Relaxed surfaces of SZr2Si4Nb2Sb2Se (P4mm)

Miller indices refer to the conventional cell with roughly a = 3.6 Å, c = 16.5 Å. A slab's termination, or an adsorbate's site, needn't be the most stable one. Unless it was free, the lattice is the bulk crystal's, which may come from another functional.

A (001) slab (2 Nb, 1 S, 2 Sb, 1 Se, 4 Si and 2 Zr atoms), relaxed in r2SCAN with the first 4 atoms held:
12
Lattice="3.6226 0 0 0 3.6226 0 0 0 29.4897" pbc="T T F"
Nb 1.811 1.811 12.527
Sb 0 0 13.734
Sb 1.811 1.811 15.648
Nb 0 0 16.856
S 1.811 1.811 7.458
Zr 0 0 8.403
Si 1.811 0 10.541
Si 0 1.811 10.541
Si 1.811 0 18.846
Si 0 1.811 18.846
Zr 1.811 1.811 20.979
Se 0 0 22.115

A (112) slab (10 Nb, 5 S, 10 Sb, 5 Se, 20 Si and 10 Zr atoms), relaxed in r2SCAN with the first 16 atoms held:
60
Lattice="5.1231 0 0 0 17.3189 0 0 0 26.0684" pbc="T T F"
Nb 0 7.409 11.228
Zr 2.562 15.877 11.168
Nb 0 2.515 12.394
Zr 2.562 11.355 12.45
Se 0 12.312 12.746
Sb 2.562 3.668 12.751
Si 1.281 0.24 13.03
Si 3.842 0.24 13.03
Si 1.281 8.925 13.038
Si 3.842 8.925 13.038
Sb 0 5.497 13.317
S 2.562 14.275 13.354
Zr 0 15.119 13.615
Nb 2.562 6.651 13.675
Nb 2.562 1.757 14.841
Zr 0 10.598 14.897
Sb 2.562 4.296 7.096
Se 0 13.739 7.542
Nb 0 3.851 7.687
Zr 2.562 12.898 7.831
Si 1.296 1.663 8.161
Si 3.828 1.663 8.161
Sb 0 7.051 8.216
Si 1.272 10.439 8.181
Si 3.851 10.439 8.181
S 2.562 15.694 8.472
Nb 2.562 8.21 8.83
Zr 0 16.485 8.817
Nb 2.562 3.238 9.952
Zr 0 12.152 10.035
Sb 0 4.523 10.281
Se 2.562 13.093 10.393
Si 1.276 1.003 10.579
Si 3.847 1.003 10.579
Si 1.286 9.687 10.576
Si 3.837 9.687 10.576
Sb 2.562 6.209 10.761
S 0 15.003 10.909
Se 2.562 11.543 15.2
Sb 0 2.954 15.266
Si 1.287 8.145 15.513
Si 3.836 8.145 15.513
Si 1.272 16.823 15.49
Si 3.851 16.823 15.49
S 0 13.48 15.674
Sb 2.562 4.654 15.755
Zr 2.562 14.367 15.98
Nb 0 5.88 16.088
Nb 0 1.011 17.239
Zr 2.562 9.888 17.317
Sb 2.562 2.052 17.83
Se 0 10.741 17.797
Si 1.283 7.395 17.915
Si 3.84 7.395 17.915
Si 1.286 16.087 17.882
Si 3.837 16.087 17.882
Zr 0 13.62 18.116
S 2.562 12.904 18.297
Nb 2.562 5.216 18.369
Sb 0 4.257 18.583

A (102) slab (8 Nb, 4 S, 8 Sb, 4 Se, 16 Si and 8 Zr atoms), relaxed in r2SCAN with the first 20 atoms held:
48
Lattice="3.6226 0 0 0 18.0608 0 0 0 27.4382" pbc="T T F"
Si 0 8.195 11.214
Si 0 17.201 11.203
Nb 1.811 0.959 12
Zr 0 14.498 11.997
Nb 0 5.651 12.077
Zr 1.811 10.162 12.076
Si 1.811 7.469 12.873
Si 1.811 16.474 12.862
Sb 1.811 3.818 13.252
S 1.811 12.962 13.302
Sb 0 1.338 14.143
Se 0 10.353 14.137
Si 0 6.742 14.533
Si 0 15.747 14.522
Zr 0 13.045 15.315
Nb 1.811 17.566 15.318
Nb 0 4.198 15.396
Zr 1.811 8.709 15.394
Si 1.811 6.016 16.192
Si 1.811 15.021 16.181
Sb 0 4.363 7.392
Se 0 13.373 7.353
Si 0 9.613 7.936
Si 0 0.466 7.956
Nb 1.811 2.38 8.71
Zr 1.811 11.807 8.698
Nb 0 7.184 8.817
Zr 0 15.803 8.824
Si 1.811 8.98 9.501
Si 1.811 17.894 9.499
Sb 1.811 5.249 9.793
S 1.811 14.371 10.029
Sb 0 2.808 10.802
Se 0 11.817 10.781
Sb 1.811 2.348 16.593
S 1.811 11.497 16.627
Se 0 8.895 17.399
Sb 0 17.978 17.595
Si 0 5.308 17.906
Si 0 14.257 17.888
Zr 1.811 7.355 18.64
Zr 0 11.445 18.647
Nb 1.811 16.049 18.571
Nb 0 2.755 18.689
Si 1.811 4.659 19.45
Si 1.811 13.643 19.462
S 1.811 9.956 19.839
Sb 1.811 0.781 20.007

A (113) slab (10 Nb, 5 S, 10 Sb, 5 Se, 20 Si and 10 Zr atoms), relaxed in r2SCAN with the first 24 atoms held:
60
Lattice="5.1231 0 0 2.5615 18.2415 0 0 0 25.9525" pbc="T T F"
Nb 2.562 0.23 10.905
S 2.562 12.833 11.111
Si 3.842 16.131 11.23
Si 6.404 16.131 11.23
Sb 5.123 1.325 11.414
Zr 5.123 13.635 11.483
Zr 5.123 8.983 12.146
Sb 2.562 3.061 12.22
Si 1.281 6.495 12.403
Si 3.842 6.495 12.403
Se 2.562 9.891 12.568
Nb 5.123 4.156 12.729
Nb 2.562 17.392 13.228
S 5.123 11.754 13.434
Si 3.842 15.052 13.553
Si 6.404 15.052 13.553
Sb 2.562 0.245 13.737
Zr 2.562 12.556 13.806
Sb 5.123 1.982 14.543
Zr 2.562 7.904 14.469
Si 1.281 5.416 14.726
Si 3.842 5.416 14.726
Se 5.123 8.812 14.891
Nb 2.562 3.077 15.052
Sb 2.562 5.434 7.484
Se 2.562 11.997 7.606
Si 1.279 8.638 7.822
Si 3.845 8.638 7.822
Zr 5.123 11.132 7.779
Nb 5.123 6.359 8.185
Sb 2.562 2.297 8.593
Nb 5.123 1.156 8.737
S 5.123 13.841 8.784
Si 3.836 17.166 8.929
Si 6.41 17.166 8.929
Zr 2.562 14.578 9.241
Sb 5.123 4.028 9.753
Zr 2.562 10.095 9.861
Si 1.281 7.577 10.095
Si 3.842 7.577 10.095
Se 5.123 10.994 10.344
Nb 2.562 5.225 10.382
S 2.562 10.652 15.628
Nb 5.123 16.339 15.568
Si 3.837 13.999 15.854
Si 6.409 13.999 15.854
Zr 5.123 11.496 16.044
Sb 2.562 17.533 16.191
Zr 5.123 6.899 16.764
Si 1.27 4.353 17.025
Si 3.854 4.353 17.025
Nb 5.123 2.129 17.224
Sb 2.562 0.997 17.365
Se 2.562 7.668 17.361
Nb 2.562 15.224 17.761
S 5.123 9.731 18.144
Zr 2.562 10.472 18.074
Si 3.847 12.954 18.122
Si 6.4 12.954 18.122
Sb 5.123 16.137 18.467

A (223) slab (18 Nb, 9 S, 18 Sb, 9 Se, 36 Si and 18 Zr atoms), relaxed in r2SCAN with the first 42 atoms held:
108
Lattice="5.1231 0 0 2.5615 33.9684 0 0 0 26.5409" pbc="T T F"
Zr 5.123 28.66 11.243
Sb 5.123 6.185 11.282
Si 1.281 0.92 11.374
Si 3.842 0.92 11.374
Se 2.562 29.636 11.469
Nb 2.562 7.361 11.556
Nb 2.562 19.839 11.824
S 5.123 31.637 11.934
Si 3.842 26.279 12.004
Si 6.404 26.279 12.004
Sb 5.123 21.015 12.097
Zr 2.562 32.498 12.134
Zr 5.123 11.386 12.49
Sb 2.562 22.879 12.53
Si 3.842 17.615 12.622
Si 6.404 17.615 12.622
Se 2.562 12.362 12.717
Nb 5.123 24.056 12.803
Nb 2.562 2.565 13.071
S 5.123 14.363 13.182
Sb 5.123 3.741 13.344
Si 1.281 9.005 13.252
Si 3.842 9.005 13.252
Zr 2.562 15.224 13.382
Zr 2.562 28.081 13.738
Sb 2.562 5.605 13.777
Si 1.281 0.341 13.87
Si 3.842 0.341 13.87
Se 5.123 29.056 13.964
Nb 5.123 6.782 14.051
Nb 5.123 19.259 14.319
S 2.562 31.057 14.429
Si 3.842 25.699 14.5
Si 6.404 25.699 14.5
Sb 2.562 20.435 14.592
Zr 5.123 31.919 14.629
Zr 2.562 10.807 14.985
Sb 5.123 22.3 15.025
Si 3.842 17.035 15.117
Si 6.404 17.035 15.117
Se 5.123 11.782 15.212
Nb 2.562 23.476 15.298
Se 2.562 13.379 7.431
Zr 5.123 12.533 7.771
Sb 5.123 4.538 8.005
S 5.123 15.556 8.202
Nb 2.562 3.604 8.308
Si 1.285 10.128 8.275
Si 3.838 10.128 8.275
Sb 2.562 6.849 8.604
Se 5.123 30.058 8.644
Zr 2.562 16.128 8.674
Si 1.281 1.462 8.92
Si 3.842 1.462 8.92
Zr 2.562 29.227 8.964
Nb 5.123 7.939 9.115
Sb 2.562 21.456 9.352
S 2.562 32.15 9.439
Nb 5.123 20.338 9.496
Si 3.847 26.813 9.534
Si 6.4 26.813 9.534
Zr 5.123 32.957 9.746
Sb 5.123 23.601 9.826
Zr 2.562 11.967 10.016
Si 3.827 18.18 10.094
Si 6.419 18.18 10.094
Se 5.123 12.958 10.29
Nb 2.562 24.627 10.372
Nb 5.123 3.141 10.615
Si 1.276 9.573 10.735
Si 3.847 9.573 10.735
S 2.562 14.851 10.738
Sb 2.562 4.404 10.854
Zr 5.123 15.758 10.947
Nb 5.123 1.997 15.562
S 2.562 13.737 15.558
Si 1.277 8.423 15.761
Si 3.846 8.423 15.761
Zr 5.123 14.637 15.794
Sb 2.562 3.234 15.948
Zr 5.123 27.591 16.194
Sb 5.123 4.928 16.314
Si 3.847 33.754 16.318
Si 6.399 33.754 16.318
Nb 2.562 6.233 16.543
Se 2.562 28.438 16.641
Nb 2.562 18.683 16.748
S 5.123 30.471 16.896
Si 3.843 25.139 16.977
Si 6.403 25.139 16.977
Zr 2.562 31.32 17.002
Sb 5.123 19.758 17.273
Zr 5.123 10.319 17.451
Si 1.273 16.496 17.552
Si 3.85 16.496 17.552
Nb 5.123 23.006 17.596
Se 2.562 11.197 17.861
Sb 2.562 22.079 17.889
Nb 2.562 1.347 17.973
Zr 2.562 14.064 17.986
Si 1.286 7.906 18.222
Si 3.837 7.906 18.222
S 5.123 13.339 18.21
Sb 5.123 2.509 18.556
Si 3.864 33.181 18.683
Si 6.382 33.181 18.683
Nb 5.123 5.776 18.852
Sb 2.562 5.323 19.443

A (223) slab (18 Nb, 9 S, 18 Sb, 9 Se, 36 Si and 18 Zr atoms), relaxed in r2SCAN with the first 42 atoms held:
108
Lattice="5.1231 0 0 2.5615 33.9684 0 0 0 26.5386" pbc="T T F"
Nb 5.123 20.418 11.243
Si 3.842 26.858 11.424
Si 6.404 26.858 11.424
S 2.562 32.216 11.353
Sb 2.562 21.594 11.516
Zr 5.123 33.078 11.553
Zr 2.562 11.966 11.909
Sb 5.123 23.459 11.949
Si 3.842 18.194 12.041
Si 6.404 18.194 12.041
Se 5.123 12.941 12.136
Nb 2.562 24.635 12.222
Nb 5.123 3.144 12.49
S 2.562 14.942 12.601
Si 1.281 9.584 12.671
Si 3.842 9.584 12.671
Sb 2.562 4.32 12.763
Zr 5.123 15.804 12.801
Sb 5.123 6.185 13.197
Zr 5.123 28.66 13.157
Si 1.281 0.92 13.289
Si 3.842 0.92 13.289
Se 2.562 29.636 13.384
Nb 2.562 7.361 13.47
Nb 2.562 19.839 13.738
S 5.123 31.637 13.848
Si 3.842 26.279 13.919
Si 6.404 26.279 13.919
Sb 5.123 21.015 14.011
Zr 2.562 32.498 14.048
Zr 5.123 11.386 14.404
Sb 2.562 22.879 14.444
Si 3.842 17.615 14.536
Si 6.404 17.615 14.536
Se 2.562 12.362 14.631
Nb 5.123 24.056 14.717
Nb 2.562 2.565 14.985
S 5.123 14.363 15.096
Si 1.281 9.005 15.166
Si 3.842 9.005 15.166
Sb 5.123 3.741 15.259
Zr 2.562 15.224 15.296
Sb 2.562 4.525 7.08
Nb 5.123 4.089 7.693
Si 1.299 10.675 7.831
Si 3.824 10.675 7.831
Sb 5.123 7.416 7.99
Se 2.562 30.669 8.088
Si 1.291 1.96 8.328
Si 3.832 1.96 8.328
Sb 5.123 21.247 8.32
Zr 5.123 29.854 8.443
Nb 2.562 8.568 8.572
S 5.123 32.687 8.874
Nb 2.562 20.846 8.951
Si 3.841 27.429 8.985
Si 6.405 27.429 8.985
Zr 2.562 33.503 9.156
Sb 2.562 24.061 9.261
Zr 5.123 12.552 9.447
Se 2.562 13.514 9.464
Si 3.864 18.708 9.577
Si 6.382 18.708 9.577
Nb 5.123 25.242 9.79
Nb 2.562 3.672 9.993
S 5.123 15.456 10.112
Sb 5.123 4.99 10.214
Si 1.281 10.146 10.218
Si 3.842 10.146 10.218
Zr 2.562 16.247 10.419
Sb 2.562 6.684 10.594
Zr 2.562 29.275 10.693
Si 1.278 1.498 10.79
Si 3.846 1.498 10.79
Nb 5.123 7.928 10.98
Se 5.123 30.249 10.982
Zr 2.562 28.121 15.65
Sb 2.562 5.516 15.682
Si 1.273 0.362 15.799
Si 3.85 0.362 15.799
Se 5.123 29.105 15.843
Nb 5.123 6.769 15.921
Nb 5.123 19.281 16.157
S 2.562 31.003 16.236
Si 3.858 25.706 16.453
Si 6.388 25.706 16.453
Zr 5.123 31.938 16.46
Sb 2.562 20.32 16.706
Zr 2.562 10.861 16.859
Si 3.839 17.109 17.005
Si 6.407 17.109 17.005
Nb 2.562 23.546 17.051
Sb 5.123 22.419 17.182
Se 5.123 11.748 17.301
Nb 5.123 1.99 17.425
Zr 5.123 14.677 17.496
Si 1.285 8.417 17.622
Si 3.838 8.417 17.622
S 2.562 13.964 17.705
Sb 2.562 3.072 17.937
Zr 5.123 27.672 17.959
Nb 2.562 6.279 18.24
Si 3.847 33.762 18.249
Si 6.4 33.762 18.249
Sb 5.123 5.339 18.523
Se 2.562 28.294 18.595
Zr 2.562 31.327 18.645
S 5.123 30.584 18.854

A (111) slab (10 Nb, 5 S, 10 Sb, 5 Se, 20 Si and 10 Zr atoms), relaxed in r2SCAN with the first 21 atoms held:
60
Lattice="5.1231 0 0 2.5615 16.741 0 0 0 27.3241" pbc="T T F"
Sb 2.562 4.971 11.453
Sb 5.123 6.863 11.746
Nb 2.562 8.056 11.931
Si 1.281 1.62 12.23
Si 3.842 1.62 12.23
Zr 5.123 12.139 12.563
Se 2.562 13.129 12.716
S 5.123 15.159 13.03
Zr 2.562 16.033 13.166
Si 3.842 9.821 13.5
Si 6.404 9.821 13.5
Nb 2.562 3.386 13.799
Sb 5.123 4.579 13.984
Sb 2.562 6.471 14.277
Nb 5.123 7.664 14.462
Si 1.281 1.228 14.761
Si 3.842 1.228 14.761
Zr 2.562 11.747 15.094
Se 5.123 12.737 15.247
S 2.562 14.767 15.562
Zr 5.123 15.641 15.697
Se 2.562 13.751 7.378
Zr 5.123 12.925 7.775
S 5.123 15.986 7.971
Zr 2.562 16.58 8.409
Si 3.835 10.569 8.454
Si 6.411 10.569 8.454
Sb 5.123 5.199 8.689
Nb 2.562 4.102 8.911
Sb 2.562 7.352 9.014
Nb 5.123 8.438 9.46
Si 1.267 1.994 9.666
Si 3.856 1.994 9.666
Zr 2.562 12.532 10.057
Se 5.123 13.544 10.252
S 2.562 15.468 10.567
Zr 5.123 16.386 10.697
Si 3.847 10.197 10.948
Si 6.399 10.197 10.948
Nb 5.123 3.757 11.284
Si 3.845 9.424 16.06
Si 6.401 9.424 16.06
Nb 5.123 3.009 16.351
Sb 2.562 4.255 16.582
Sb 5.123 5.998 16.828
Nb 2.562 7.272 16.962
Si 1.288 0.861 17.243
Si 3.836 0.861 17.243
Zr 5.123 11.434 17.584
Se 2.562 12.321 17.951
S 5.123 14.379 18.063
Zr 2.562 15.236 18.099
Si 3.852 9.053 18.547
Si 6.394 9.053 18.547
Nb 2.562 2.575 18.786
Sb 5.123 3.572 19.341
Nb 5.123 6.973 19.311
Si 1.293 0.478 19.645
Si 3.831 0.478 19.645
Sb 2.562 6.028 19.642

A (214) slab (14 Nb, 7 S, 14 Sb, 7 Se, 28 Si and 14 Zr atoms), relaxed in r2SCAN with the first 32 atoms held:
84
Lattice="8.1003 0 0 3.2401 17.7678 0 0 0 25.5543" pbc="T T F"
Nb 8.91 15.759 10.837
Si 4.05 0.136 10.867
Zr 7.29 6.699 10.906
Si 5.67 8.994 10.877
Si 6.48 0.431 11.621
Zr 4.86 2.735 11.589
Si 8.1 9.29 11.631
Nb 6.48 11.433 11.662
S 7.29 3.854 12.02
Se 1.62 6.062 12.025
Sb 8.91 12.853 11.975
Sb 3.24 14.931 12.031
Nb 5.67 16.35 12.345
Si 0.81 0.727 12.375
Zr 4.05 7.29 12.414
Si 2.43 9.585 12.385
Si 3.24 1.022 13.13
Zr 1.62 3.326 13.097
Si 4.86 9.88 13.14
Nb 3.24 12.024 13.17
S 4.05 4.445 13.529
Se 6.48 6.653 13.534
Sb 5.67 13.444 13.484
Sb 8.1 15.522 13.54
Si 5.67 1.317 13.884
Zr 8.91 7.881 13.923
Si 7.29 10.176 13.894
Nb 10.53 16.941 13.854
Si 8.1 1.613 14.638
Zr 6.48 3.917 14.606
Si 9.72 10.471 14.648
Nb 8.1 12.614 14.679
Se 3.262 4.283 7.338
Sb 5.037 12.983 7.389
Si 4.128 7.872 7.946
Nb 7.141 14.748 8.008
Si 5.772 16.921 7.999
Zr 5.515 5.419 8.15
Si 8.126 17.078 8.617
Zr 3.394 1.741 8.72
Se 8.087 4.947 8.74
Si 6.461 8.138 8.666
Nb 4.852 10.228 8.706
Sb 9.761 13.961 8.661
Sb 7.341 11.535 8.783
S 5.734 2.723 9.034
Zr 2.403 6.069 9.391
Si 8.879 8.44 9.351
Nb 4.129 15.23 9.374
Si 10.554 17.329 9.354
Si 3.204 8.707 10.083
Si 4.834 17.678 10.107
Zr 8.042 2.243 10.171
Nb 9.714 10.838 10.184
Sb 4.013 12.325 10.359
S 2.399 3.315 10.509
Se 4.819 5.457 10.607
Sb 6.497 14.254 10.564
S 8.958 5.057 14.925
Se 3.269 7.236 15.04
Sb 10.513 14.123 14.952
Sb 4.893 16.048 15.142
Nb 7.299 17.529 15.333
Si 2.465 1.884 15.429
Zr 5.696 8.447 15.38
Si 4.069 10.731 15.412
Zr 3.288 4.526 16.089
Nb 4.79 13.176 16.141
Si 4.897 2.143 16.172
Si 6.45 11.081 16.159
S 5.728 5.499 16.656
Se 7.971 7.925 16.659
Sb 9.674 16.821 16.732
Nb 0.825 0.361 16.803
Si 7.309 2.438 16.837
Sb 7.25 14.462 16.831
Zr 2.314 8.943 16.865
Si 8.901 11.333 16.904
Zr 8.256 5.149 17.265
Si 3.156 11.511 17.524
Nb 9.861 13.67 17.517
Si 1.532 2.7 17.577
S 2.349 6.226 17.951
Sb 3.902 15.392 18.122

A (203) slab (12 Nb, 6 S, 12 Sb, 6 Se, 24 Si and 12 Zr atoms), relaxed in r2SCAN with the first 32 atoms held:
72
Lattice="3.6226 0 0 0 34.8268 0 0 0 26.194" pbc="T T F"
Si 0 1.18 10.942
Si 1.811 18.594 10.942
Se 0 30.601 11.072
Nb 0 7.745 11.191
Nb 1.811 3.067 11.561
S 1.811 15.139 11.714
Si 1.811 9.63 11.811
Si 0 27.044 11.811
Sb 0 21.627 11.938
Zr 0 33.393 11.989
Sb 1.811 6.032 12.535
Zr 1.811 29.084 12.481
Si 1.811 0.615 12.663
Si 0 18.029 12.663
Se 0 12.622 12.793
Nb 0 24.593 12.912
Nb 1.811 19.915 13.282
S 1.811 31.987 13.434
Si 0 9.065 13.532
Si 1.811 26.479 13.532
Sb 0 3.648 13.659
Zr 0 15.414 13.71
Zr 1.811 11.105 14.202
Sb 1.811 22.881 14.256
Si 0 0.05 14.383
Si 1.811 17.463 14.383
Se 0 29.471 14.514
Nb 0 6.615 14.633
Nb 1.811 1.936 15.003
S 1.811 14.009 15.155
Si 1.811 8.5 15.252
Si 0 25.913 15.252
Se 0 31.81 7.481
Si 0 2.179 7.649
Nb 1.811 3.988 8.252
Sb 0 22.871 8.383
Si 0 28.143 8.409
Zr 0 34.323 8.718
Sb 1.811 7.089 8.94
Zr 1.811 30.385 8.988
Si 1.811 1.653 9.222
Se 0 13.833 9.198
Si 0 19.048 9.319
Nb 0 25.807 9.525
Nb 1.811 21.025 9.882
Si 1.811 27.666 10.026
S 1.811 33.053 10.073
Sb 0 4.883 10.15
Si 0 10.22 10.198
Zr 0 16.426 10.41
Zr 1.811 12.393 10.695
Sb 1.811 23.973 10.682
Sb 0 20.545 15.505
Zr 0 32.142 15.473
Zr 1.811 28.038 15.849
Sb 1.811 4.793 16.04
Si 1.811 34.322 16.002
Se 0 11.506 16.154
Si 0 16.862 16.163
Nb 0 23.472 16.316
Nb 1.811 18.718 16.663
S 1.811 30.77 16.809
Si 1.811 25.439 16.88
Si 0 8.014 16.983
Zr 0 14.151 17.171
Sb 0 2.589 17.252
Zr 1.811 10.139 17.563
Si 1.811 16.407 17.792
Sb 1.811 21.633 17.814
Nb 0 5.67 17.945
S 1.811 12.768 18.506
Si 1.811 7.47 18.559

A (212) slab (14 Nb, 7 S, 14 Sb, 7 Se, 28 Si and 14 Zr atoms), relaxed in r2SCAN with the first 32 atoms held:
84
Lattice="8.1003 0 0 1.6201 16.8582 0 0 0 25.7289" pbc="T T F"
Si 1.62 6.521 10.869
Si 6.48 14.977 10.864
Zr 3.24 0.391 11.245
Nb 2.43 13.029 11.246
Zr 5.67 4.414 11.282
Nb 8.1 8.624 11.283
Si 4.05 6.677 11.664
Si 8.91 15.133 11.659
Sb 2.43 9.965 11.846
S 5.67 1.415 11.869
Se 8.1 3.587 12.27
Sb 4.86 12 12.273
Si 6.48 6.833 12.459
Si 3.24 15.289 12.454
Zr 8.1 0.703 12.834
Nb 7.29 13.34 12.836
Zr 2.43 4.725 12.872
Nb 4.86 8.936 12.873
Si 5.67 15.444 13.249
Si 0.81 6.988 13.254
Sb 7.29 10.277 13.436
S 2.43 1.726 13.459
Se 4.86 3.898 13.859
Sb 1.62 12.311 13.863
Si 3.24 7.144 14.049
Si 8.1 15.6 14.044
Zr 4.86 1.014 14.424
Nb 4.05 13.652 14.425
Zr 7.29 5.037 14.462
Nb 1.62 9.247 14.463
Si 5.67 7.3 14.844
Si 2.43 15.756 14.839
Se 1.666 2.653 7.298
Sb 6.693 10.899 7.316
Si 8.125 6.109 7.842
Si 4.897 14.49 7.852
Nb 6.481 7.97 8.244
Nb 8.759 12.489 8.24
Zr 3.897 3.624 8.325
Zr 3.436 16.803 8.296
Sb 8.973 9.164 8.448
Si 2.426 6.055 8.535
Si 7.29 14.585 8.512
S 4.118 0.851 8.748
Sb 3.246 11.546 8.781
Se 6.458 3.033 8.86
Si 4.826 6.208 9.211
Si 1.63 14.743 9.195
Zr 0.77 4.055 9.653
Nb 5.702 12.73 9.667
Zr 6.434 0.18 9.78
Nb 3.251 8.289 9.756
Si 7.258 6.365 10.091
Si 4.056 14.816 10.09
Sb 5.63 9.746 10.175
S 0.789 1.143 10.304
Sb 8.119 11.592 10.69
Se 3.21 3.253 10.76
S 7.319 2.078 14.946
Sb 4.03 10.684 15.018
Se 1.638 4.215 15.435
Sb 6.517 12.532 15.528
Si 8.1 7.459 15.632
Si 4.901 15.897 15.616
Nb 8.908 13.974 15.949
Zr 1.677 1.361 16.019
Zr 4.065 5.304 15.984
Nb 6.454 9.559 16.038
Si 2.421 7.571 16.519
Si 7.333 16.043 16.485
S 4.119 2.28 16.688
Sb 8.901 10.764 16.91
Se 6.356 4.584 17.143
Si 4.85 7.735 17.202
Si 1.64 16.202 17.16
Zr 6.624 1.771 17.274
Sb 3.186 13.107 17.264
Zr 0.669 5.574 17.505
Nb 3.378 9.825 17.482
Nb 5.677 14.306 17.466
Si 7.264 7.834 17.866
Si 4.037 16.171 17.862
S 0.699 2.716 18.153
Sb 5.494 11.367 18.38

A (221) slab (16 Nb, 8 S, 16 Sb, 8 Se, 32 Si and 16 Zr atoms), relaxed in r2SCAN with the first 40 atoms held:
96
Lattice="5.1231 0 0 2.5615 33.1868 0 0 0 26.1737" pbc="T T F"
Nb 5.123 25.413 11.012
Si 1.281 10.798 11.165
Si 3.842 10.798 11.165
Zr 2.562 29.533 11.331
Se 5.123 30.531 11.408
Zr 2.562 0.275 11.635
S 2.562 32.58 11.567
Si 3.842 19.018 11.801
Si 6.404 19.018 11.801
Nb 5.123 4.404 11.955
Sb 2.562 5.608 12.048
Sb 5.123 7.517 12.196
Nb 2.562 8.721 12.289
Si 3.842 27.293 12.442
Si 6.404 27.293 12.442
Zr 5.123 12.841 12.608
Se 2.562 13.839 12.685
S 5.123 15.887 12.844
Zr 2.562 16.769 12.912
Si 1.281 2.326 13.078
Si 3.842 2.326 13.078
Nb 5.123 20.899 13.232
Sb 2.562 22.103 13.325
Sb 5.123 24.011 13.473
Nb 2.562 25.216 13.566
Si 1.281 10.601 13.719
Si 3.842 10.601 13.719
Zr 5.123 29.335 13.885
Se 2.562 30.334 13.962
S 5.123 32.382 14.121
Zr 5.123 0.077 14.189
Si 3.842 18.821 14.355
Si 6.404 18.821 14.355
Nb 2.562 4.207 14.509
Sb 5.123 5.41 14.602
Sb 2.562 7.319 14.75
Nb 5.123 8.523 14.843
Si 3.842 27.095 14.996
Si 6.404 27.095 14.996
Zr 2.562 12.643 15.162
Se 2.562 14.07 7.339
Zr 5.123 13.278 7.775
S 5.123 16.365 7.772
Si 1.292 2.666 8.152
Si 3.831 2.666 8.152
Zr 2.562 17.009 8.176
Si 1.292 10.987 8.646
Si 3.831 10.987 8.646
Se 2.562 30.55 8.557
Zr 5.123 29.759 8.983
S 5.123 32.726 9.04
Sb 5.123 5.486 9.095
Zr 5.123 0.393 9.198
Si 3.849 19.208 9.292
Si 6.397 19.208 9.292
Nb 2.562 4.508 9.489
Sb 2.562 7.845 9.458
Nb 5.123 8.962 9.825
Si 3.834 27.466 9.904
Si 6.412 27.466 9.904
Zr 2.562 13.063 10.096
Se 5.123 14.072 10.207
S 2.562 15.985 10.382
Zr 5.123 16.936 10.451
Sb 5.123 22.195 10.542
Si 1.275 2.507 10.588
Si 3.848 2.507 10.588
Sb 2.562 24.335 10.689
Nb 2.562 21.056 10.75
Zr 5.123 16.477 15.333
Se 5.123 13.592 15.431
S 2.562 15.636 15.382
Si 1.279 2.139 15.684
Si 3.844 2.139 15.684
Nb 2.562 20.683 15.76
Sb 5.123 22.001 15.906
Sb 2.562 23.722 16.044
Nb 5.123 25.015 16.081
Si 1.269 10.392 16.267
Si 3.854 10.392 16.267
Zr 2.562 29.194 16.394
Zr 5.123 32.966 16.473
Se 5.123 30.109 16.71
S 2.562 32.297 16.758
Nb 5.123 4.022 16.871
Si 3.833 18.589 16.866
Si 6.413 18.589 16.866
Nb 2.562 8.345 17.195
Sb 2.562 5.128 17.386
Si 3.817 26.897 17.523
Si 6.429 26.897 17.523
Sb 5.123 8.081 17.87
Nb 5.123 20.48 18.094
Nb 2.562 24.875 18.448
Sb 2.562 20.63 18.808
Sb 5.123 23.772 18.833
